Relaxed structures: amorphous La50Zr31Hf19 oxynitride with 12% N

A learned potential made each cell by melting and quenching, and DFT then relaxed it at 0 K.

A cell of the glass, with its volume free (Hf7La19N7O54Zr11), relaxed in r2SCAN+rVV10:
98
Lattice="11.455 0 0 0 11.455 0 0 0 11.455" pbc="T T T"
O 3.853 3.717 0.048
O 9.812 2.715 0.108
O 7.591 8.797 0.279
Zr 11.324 1.406 0.357
O 5.598 6.522 0.411
O 9.549 5.842 0.678
O 11.032 8.819 0.704
La 6.698 11.03 0.657
O 2.773 6.153 0.753
Hf 7.729 6.614 0.847
O 2.729 9.836 0.979
O 4.562 0.526 1.171
La 5.675 3.174 1.539
La 2.011 4.063 1.585
O 7.229 4.833 1.741
O 10.589 0.179 1.842
O 7.479 1.643 1.877
O 1.321 1.737 1.99
O 5.383 8.997 2.147
La 9.421 4.059 2.33
O 8.209 10.387 2.525
O 0.143 5.185 2.715
La 4.29 6.856 2.675
O 8.243 7.432 2.702
O 4.116 4.429 2.813
La 10.445 9.291 2.85
La 3.719 10.606 3.007
Zr 8.772 0.856 3.269
Hf 7.026 8.966 3.306
Hf 0.324 0.893 3.544
N 10.229 2.235 3.64
O 2.146 7.391 3.648
O 1.347 10.454 3.798
O 5.833 10.484 4.34
Zr 0.561 6.163 4.369
O 5.944 7.435 4.434
O 10.166 11.085 4.436
O 8.352 4.068 4.6
O 3.682 0.838 4.78
La 3.531 3.306 4.796
O 11.206 8.087 4.775
O 7.642 0.891 4.992
O 5.722 2.555 4.961
O 1.233 1.811 5.118
La 8.021 6.245 5.186
Zr 1.821 8.891 5.162
O 7.878 8.948 5.214
O 1.624 4.699 5.323
N 3.764 9.179 5.486
O 10.474 5.636 5.603
Zr 5.556 0.614 5.661
Zr 7.641 2.786 6.022
Hf 5.765 8.894 5.954
La 11.039 3.26 6.206
O 4.181 4.976 6.343
La 8.918 10.843 6.418
Zr 2.374 0.715 6.483
N 1.715 7.317 6.758
O 6.957 4.656 6.888
O 1.422 10.344 6.905
O 6.517 10.641 7.032
N 9.239 1.902 7.051
O 3.249 2.561 7.12
Zr 2.312 5.428 7.167
La 10.825 7.49 7.327
O 4.092 11.396 7.292
O 8.529 6.95 7.365
N 6.237 2.019 7.59
O 5.479 8.036 7.69
Zr 5.155 3.884 7.799
O 0.926 1.309 7.914
La 3.239 8.956 8.049
O 0.68 4.528 8.056
O 10.333 9.813 8.207
Hf 7.704 5.588 8.622
Hf 5.535 0.359 8.768
O 3.345 4.747 8.885
Zr 0.415 11.072 8.893
O 9.098 4.279 8.995
La 8.718 1.944 9.38
La 2.269 2.724 9.415
N 5.91 4.968 9.438
O 11.209 7.273 9.698
O 1.779 9.839 9.703
O 4.163 1.391 9.806
O 3.578 7.349 9.868
O 7.226 0.287 9.968
La 5.875 8.166 10.031
N 4.804 10.238 10.052
O 10.403 0.278 10.209
O 8.052 6.861 10.174
La 10.769 5.026 10.352
La 9.621 8.885 10.456
O 1.481 0.756 10.611
Hf 4.21 5.51 10.623
Zr 3.344 11.233 11.076
O 0.83 3.415 11.181
La 1.663 8.072 11.364

A cell of the glass, with its volume free (Hf7La18N8O53Zr12), relaxed in r2SCAN+rVV10:
98
Lattice="11.3324 0 0 0 11.3324 0 0 0 11.3324" pbc="T T T"
O 8.844 5.052 0.012
O 5.007 9.387 0.043
O 7.174 7.198 0.392
La 1.507 1.954 0.548
O 6.495 3.651 0.569
Zr 10.733 4.993 1.016
O 3.257 11.302 1.076
Zr 3.145 6.088 1.219
O 1.139 9.661 1.185
O 8.828 11.24 1.198
Zr 3.126 9.199 1.335
La 8.055 2.128 1.704
N 10.459 2.969 1.698
O 1.401 5.235 1.726
La 6.978 9.394 1.672
O 3.79 2.727 1.806
La 7.258 5.602 2.122
La 10.814 10.723 2.398
N 4.73 5.766 2.453
O 9.898 6.035 2.483
N 2.771 7.657 2.688
O 4.721 9.456 2.789
O 6.698 0.29 2.852
La 4.36 0.461 3.099
O 1.143 1.122 3.372
O 6.654 7.68 3.362
O 6.869 3.616 3.499
Zr 11.148 2.698 3.555
La 0.63 6.791 3.596
Hf 4.58 7.511 3.723
O 11.218 9.035 3.723
La 4.421 3.928 3.821
O 9.592 1.417 4.002
O 8.672 9.748 4.092
O 0.411 4.5 4.35
Zr 7.415 11.208 4.929
O 5.502 5.796 5.121
O 5.46 0.326 5.17
O 2.785 2.622 5.187
O 2.787 5.528 5.353
Hf 1.759 0.815 5.523
Zr 10.294 9.345 5.478
O 3.034 10.656 5.462
O 0.213 2.38 5.721
O 4.456 8.281 5.654
La 7.345 3.979 5.815
La 7.112 7.477 5.775
O 8.851 5.735 5.915
O 0.181 7.582 5.856
O 7.851 1.649 6.025
Hf 1.489 4.049 6.014
Zr 9.948 1.186 6.133
N 0.167 10.956 6.179
O 8.978 10.78 6.428
N 6.774 9.758 6.549
Hf 4.811 10.251 6.545
O 5.137 3.587 6.753
Hf 4.333 5.502 6.835
O 9.21 8.191 6.866
La 2.133 8.458 7.081
Zr 10.314 6.4 7.236
O 1.999 1.33 7.543
O 0.148 4.688 7.474
O 2.798 4.206 7.696
O 6.002 6.132 7.824
O 4.783 0.629 7.901
O 10.161 1.558 8.07
O 8.014 3.58 8.118
O 3.35 6.779 8.115
Zr 8.225 9.547 8.115
Zr 3.766 2.429 8.167
O 4.321 9.35 8.325
La 7.063 1.472 8.364
O 0.568 7.352 8.475
Zr 0.448 0.221 8.579
O 9.301 5.991 8.933
O 1.781 10.058 8.918
O 10.14 10.179 8.861
O 7.597 7.987 9.214
O 5.548 2.921 9.399
La 10.036 3.429 9.434
La 1.769 5.525 9.45
O 7.562 10.858 9.532
La 6.922 4.836 9.611
La 5.059 7.646 9.733
La 3.839 10.981 9.984
N 3.191 2.062 10.136
O 8.542 1.835 10.493
La 0.431 8.781 10.494
N 0.015 0.571 10.573
Hf 8.907 7.156 10.642
Hf 9.324 11.281 10.585
O 0.556 3.916 10.704
N 4.014 5.206 10.781
O 10.949 6.684 11.08
O 2.8 7.76 11.162
O 9.444 9.051 11.22
Zr 4.574 3.326 11.299

A cell of the glass, with its volume free (Hf7La19N7O56Zr12), relaxed in r2SCAN+rVV10:
101
Lattice="11.4185 0 0 0 11.4185 0 0 0 11.4185" pbc="T T T"
O 2.729 7.682 0.037
O 6.51 4.009 0.092
O 3.096 3.25 0.15
O 5.551 1.637 0.417
O 2.28 11.052 0.52
O 8.359 1.423 0.61
La 2.028 5.558 0.781
O 4.367 5.444 1.075
O 7.537 10.304 1.211
Hf 9.51 10.855 1.292
Zr 4.8 3.409 1.428
La 7.875 5.32 1.43
O 4.766 9.26 1.384
La 1.868 1.667 1.645
O 10.497 9.149 1.634
O 10.881 1.099 1.689
O 9.613 3.443 1.877
O 10.184 6.484 1.882
La 2.342 9.126 1.886
O 6.383 7.07 1.962
O 0.867 4.102 2.218
La 6.814 1.048 2.523
Zr 6.547 9.041 2.526
O 4.409 1.513 2.567
O 6.395 3.748 2.813
O 2.246 6.896 2.795
Hf 10.619 4.825 3.002
N 3.432 3.818 3.137
O 9.036 0.012 3.197
La 4.519 6.177 3.401
O 8.313 8.508 3.422
Zr 10.281 7.958 3.454
Hf 10.164 1.742 3.638
O 1.88 1.09 3.902
O 0.482 9.037 3.857
O 6.23 10.643 3.909
O 8.716 5.25 4.15
O 8.292 2.171 4.261
O 5.665 8.141 4.298
O 3.003 9.168 4.273
Zr 1.876 4.417 4.358
Zr 3.735 1.996 4.463
N 11.4 6.217 4.489
N 11.062 3.468 4.653
Zr 7.061 3.743 4.769
Hf 1.662 7.473 4.884
O 10.703 0.619 5.188
O 5.867 5.358 5.193
La 7.471 7.138 5.35
Zr 4.738 9.731 5.275
N 2.886 5.949 5.37
La 1.377 10.662 5.444
O 5.549 2.568 5.522
La 8.532 10.785 5.479
O 9.598 8.287 5.589
O 3.891 0.175 5.69
N 2.666 3.189 5.799
Hf 10.104 4.899 6.001
O 8.173 4.315 6.502
La 0.707 2.171 6.604
O 1.003 8.368 6.615
O 3.894 8.567 6.718
O 6.215 9.95 6.833
O 7.725 1.01 7.021
La 4.245 4.852 6.954
O 9.673 10.265 7.436
La 5.218 1.142 7.515
N 10.467 3.451 7.524
O 6.691 7.119 7.489
Zr 10.475 8.374 7.513
O 1.108 0.12 7.566
N 10.402 6.147 7.709
Zr 8.609 2.585 7.831
Zr 5.311 8.525 8.16
O 4.362 3.124 8.585
O 1.669 4.036 8.591
La 2.232 7.65 8.838
O 7.17 3.486 8.866
Hf 11.237 4.766 9.02
La 7.948 5.919 8.957
O 4.467 6.694 8.97
O 9.056 8.191 9.03
La 8.217 10.501 9.227
O 0.292 8.824 9.268
O 3.618 9.421 9.292
O 3.163 0.854 9.437
O 6.307 0.637 9.516
O 9.039 1.733 9.656
Hf 2.773 2.745 9.681
La 0.975 11.052 9.752
O 6.216 9.162 9.885
O 0.597 6.159 10.314
O 9.878 4.235 10.467
Zr 7.025 2.263 10.579
O 0.626 2.105 10.651
O 10.036 10.623 10.777
La 4.611 10.891 10.887
O 8.053 6.685 11.046
La 10.277 7.818 11.017
La 5.124 7.323 11.279
Zr 10.141 2.439 11.407

A cell of the glass, with its volume free (Hf7La19N7O54Zr11), relaxed in r2SCAN+rVV10:
98
Lattice="11.3145 0 0 0 11.3145 0 0 0 11.3145" pbc="T T T"
O 0.927 2.119 0.038
Hf 4.165 4.281 0.076
Zr 11.238 8.397 0.067
O 6.677 8.06 0.578
O 10.976 10.672 0.628
O 5.806 5.198 0.838
Hf 4.427 0.723 0.94
O 8.345 10.496 1.274
La 8.581 6.928 1.448
La 7.169 2.962 1.498
O 3.185 5.476 1.476
N 2.377 0.334 1.558
O 9.365 1.833 1.628
O 3.529 2.834 1.653
La 4.598 7.413 1.793
Hf 1.629 2.217 1.919
O 0.577 4.1 1.94
O 4.459 10.035 1.969
O 10.746 7.953 2.05
O 5.827 1.141 2.289
Zr 10.095 0.063 2.366
O 8.466 5.004 2.588
La 1.195 6.32 2.818
Zr 2.499 10.089 2.948
O 2.717 8.075 3.04
O 0.191 1.608 3.188
La 6.766 10.352 3.151
O 7.999 8.045 3.44
O 0.432 10.33 3.386
La 9.897 3.412 3.593
La 4.433 4.153 3.592
O 7.614 2.57 3.835
O 5.246 6.417 3.78
O 8.993 10.877 3.955
O 2.669 5.387 4.37
La 10.12 8.88 4.528
O 2.951 10.902 4.62
O 2.884 2.643 4.86
La 7.353 6.226 4.882
O 0.83 7.473 5.099
O 0.094 4.713 5.192
La 0.958 0.762 5.337
O 5.664 9.984 5.263
N 5.751 4.065 5.6
La 3.645 7.363 5.579
O 10.005 1.956 5.71
O 8.832 4.282 5.68
Zr 7.378 2.886 5.773
Zr 2.058 4.215 5.941
O 9.425 7.105 5.963
La 4.437 0.613 6.1
Hf 11.213 6.495 6.504
O 5.984 7.288 6.522
O 11.177 10.293 6.481
O 7.031 1.115 6.72
O 0.982 2.599 6.898
Hf 10.446 3.603 6.923
O 8.303 9.391 6.885
N 3.349 5.412 7.039
Zr 6.352 9.213 7.039
La 9.212 0.233 7.181
O 2.393 0.134 7.349
Hf 5.028 4.35 7.538
O 0.772 4.994 7.626
N 2.894 8.538 7.694
O 4.313 2.516 7.878
O 9.587 5.285 7.962
Zr 1.253 9.721 7.98
O 5.297 10.751 7.957
O 6.974 3.681 8.076
O 0.075 7.833 8.06
O 9.545 2.496 8.341
La 8.958 7.583 8.474
La 2.166 2.075 8.835
La 2.277 6.559 9.097
O 0.412 0.351 9.237
La 6.237 1.442 9.199
N 6.62 8.463 9.179
Zr 8.504 4.207 9.344
O 4.96 5.132 9.527
O 8.284 11.211 9.502
La 4.137 9.601 9.624
O 7.958 5.979 10.168
O 3.304 0.466 10.326
O 2.37 4.219 10.258
Zr 6.048 6.805 10.257
N 1.554 9.261 10.261
O 10.199 3.895 10.545
La 9.863 1.441 10.586
O 7.817 2.658 10.567
O 9.359 8.519 10.643
O 4.139 7.456 10.654
Zr 7.534 9.818 10.834
O 5.837 10.984 10.984
Zr 1.412 11.159 11.002
O 5.125 2.466 11.126
N 0.523 6.463 11.177
Hf 0.593 4.468 11.264

A cell of the glass, with its volume free (Hf7La18N8O53Zr12), relaxed in r2SCAN+rVV10:
98
Lattice="11.3654 0 0 0 11.3654 0 0 0 11.3654" pbc="T T T"
La 3.418 8.484 0.115
La 11.114 8.063 0.314
O 7.813 0.662 0.518
O 6.766 9.258 0.739
Zr 3.568 2.336 1.145
O 10.852 4.729 1.276
Hf 8.505 10.234 1.365
La 9.82 2.292 1.467
O 4.856 0.499 1.615
O 7.926 3.834 1.599
O 2.528 4.114 1.603
O 6.74 6.61 1.759
O 5.242 3.374 1.905
O 9.338 8.556 2.233
O 3.871 7.988 2.315
O 0.634 8.142 2.37
La 9.035 6.033 2.478
La 4.239 5.54 2.62
O 2.744 1.399 2.683
O 9.745 11.218 2.676
O 7.157 10.615 3.033
La 6.134 8.443 3.115
O 0.067 2.264 3.195
Zr 6.791 3.373 3.328
La 0.758 4.487 3.308
O 1.07 10.476 3.463
O 8.692 2.302 3.615
Hf 10.677 9.458 3.609
La 4.68 0.336 3.942
Zr 1.286 0.978 4.104
O 10.653 6.16 4.06
La 2.211 8.134 4.089
O 2.576 5.546 4.231
Zr 8.326 0.373 4.348
O 8.059 4.75 4.27
O 5.377 4.428 4.449
O 6.367 1.776 4.504
O 4.861 7.16 4.713
O 7.762 7.74 4.72
N 9.493 10.208 5.185
O 0.163 8.627 5.315
N 3.014 1.479 5.38
Zr 9.228 3.324 5.381
O 3.485 9.691 5.456
O 6.821 10.904 5.637
N 11.126 3.85 5.792
La 6.733 5.964 5.945
O 0.652 0.351 5.999
La 3.515 4.019 6.046
Hf 7.773 9.259 6.08
O 8.868 1.51 6.176
La 11.102 6.407 6.328
Zr 4.161 7.825 6.591
O 2.042 7.144 6.797
Zr 2.846 11.285 6.798
O 7.948 3.975 6.89
Zr 10.894 10.108 6.921
N 6.104 8.44 6.99
La 6.579 1.472 7.256
O 4.589 5.82 7.302
O 4.738 11.213 7.538
La 0.368 2.458 7.572
O 8.781 6.421 7.613
O 4.867 2.871 7.674
O 8.835 9.732 7.782
O 1.517 10.01 7.782
N 10.945 8.162 8.228
O 2.297 3.877 8.272
O 10.826 0.278 8.366
O 2.329 1.16 8.422
Zr 1.662 8.122 8.639
N 3.808 8.327 8.627
Hf 8.649 4.512 8.708
Zr 5.505 9.609 8.662
Zr 9.028 7.962 8.886
O 10.572 4.219 8.985
Hf 3.627 2.593 9.238
O 6.698 11.318 9.348
O 7.904 2.751 9.366
Zr 3.866 5.906 9.359
O 7.069 8.496 9.558
La 8.955 0.492 9.672
O 7.376 5.488 9.983
La 1.047 0.148 10.147
N 2.01 6.526 10.134
N 4.094 4.226 10.431
O 4.542 10.177 10.534
O 1.402 9.268 10.581
O 4.983 1.743 10.681
La 1.102 4.363 10.818
O 5.011 6.853 10.845
O 10.753 1.65 10.854
O 2.277 2.108 10.929
O 9.062 7.252 10.872
La 6.425 3.672 11.109
O 9.794 10.059 11.137
Hf 6.952 7.297 11.151
Hf 5.868 0.042 11.326

A cell of the glass, with its volume free (Hf7La19N7O54Zr11), relaxed in r2SCAN+rVV10:
98
Lattice="11.5358 0 0 0 11.5358 0 0 0 11.5358" pbc="T T T"
La 7 3.042 0.049
O 7.543 6.837 0.161
O 10.329 10.272 0.22
Zr 8.667 11.477 0.158
O 2.797 5.65 0.35
La 0.463 6.016 0.411
N 4.502 7.706 0.447
O 1.605 11.064 0.409
O 9.282 1.853 0.562
Zr 3.931 4.084 1.247
La 3.494 0.67 1.284
Hf 0.435 9.698 1.266
O 11.04 4.106 1.414
La 6.199 9.199 1.578
O 5.228 2.577 1.657
O 2.281 3.014 1.714
O 10.261 7.988 1.935
O 8.058 3.784 2.074
Zr 3.411 6.979 2.095
O 8.239 10.712 2.11
O 0.125 1.773 2.242
Hf 9.757 2.665 2.319
La 8.689 6.166 2.252
O 2.014 8.514 2.282
O 4.734 10.668 2.316
O 4.532 5.251 2.668
Hf 0.937 3.825 3.043
N 1.703 5.699 3.106
O 7.622 8.179 3.101
Hf 9.289 9.462 3.215
O 4.785 7.908 3.273
N 11.285 10.15 3.271
N 2.323 0.419 3.689
O 9.734 1.314 3.815
Zr 0.254 0.503 3.869
La 6.325 3.584 3.898
O 10.442 3.983 3.886
O 7.251 5.705 3.91
La 0.561 7.737 4.223
La 3.677 9.904 4.263
O 9.798 7.047 4.62
Zr 6.281 7.318 4.63
O 7.379 1.756 4.801
O 1.499 3.069 4.873
Zr 3.315 1.633 5.04
O 4.274 3.391 4.967
O 4.745 0.302 5.191
O 8.821 9.69 5.193
Zr 10.113 5.203 5.502
La 2.867 5.253 5.487
O 5.618 9.147 5.5
Zr 9.233 2.149 5.644
O 2.494 8.14 5.613
O 8.279 4.049 5.819
O 5.038 6.166 5.783
La 6.88 11.238 5.798
O 11.35 0.992 5.911
O 0.45 5.846 5.854
O 7.314 7.386 6.525
Zr 9.248 8.171 6.562
O 11.344 8.68 6.581
O 10.673 3.569 6.828
O 2.597 1.343 6.88
Hf 0.861 2.507 6.956
N 8.697 0.881 7.068
O 9.516 6.17 7.3
Hf 1.696 8.678 7.447
O 2.037 4.104 7.537
La 4.916 7.933 7.481
La 7.327 5.121 7.604
O 3.441 9.715 7.932
La 10.63 11.111 7.897
O 6.316 11.458 8.206
O 9.199 9.103 8.324
La 0.091 5.636 8.391
N 2.154 7.111 8.63
O 0.59 1.545 8.73
O 5.386 5.887 8.843
O 1.055 10.128 8.786
La 2.711 0.314 8.934
Hf 7.801 1.279 8.853
O 7.513 3.242 9.127
La 3.207 4.533 9.551
O 5.688 8.489 9.615
O 9.379 0.402 9.724
Zr 6.018 10.554 9.967
O 0.92 4.348 10.25
O 10.396 6.315 10.281
La 2.813 8.752 10.528
O 2.931 2.304 10.585
La 9.497 8.335 10.569
O 4.189 10.821 10.7
N 6.892 0.791 10.79
Zr 5.776 6.69 10.778
O 7.563 9.747 11.108
La 0.605 2.298 11.224
O 5.236 4.643 11.22
O 0.698 8.289 11.367
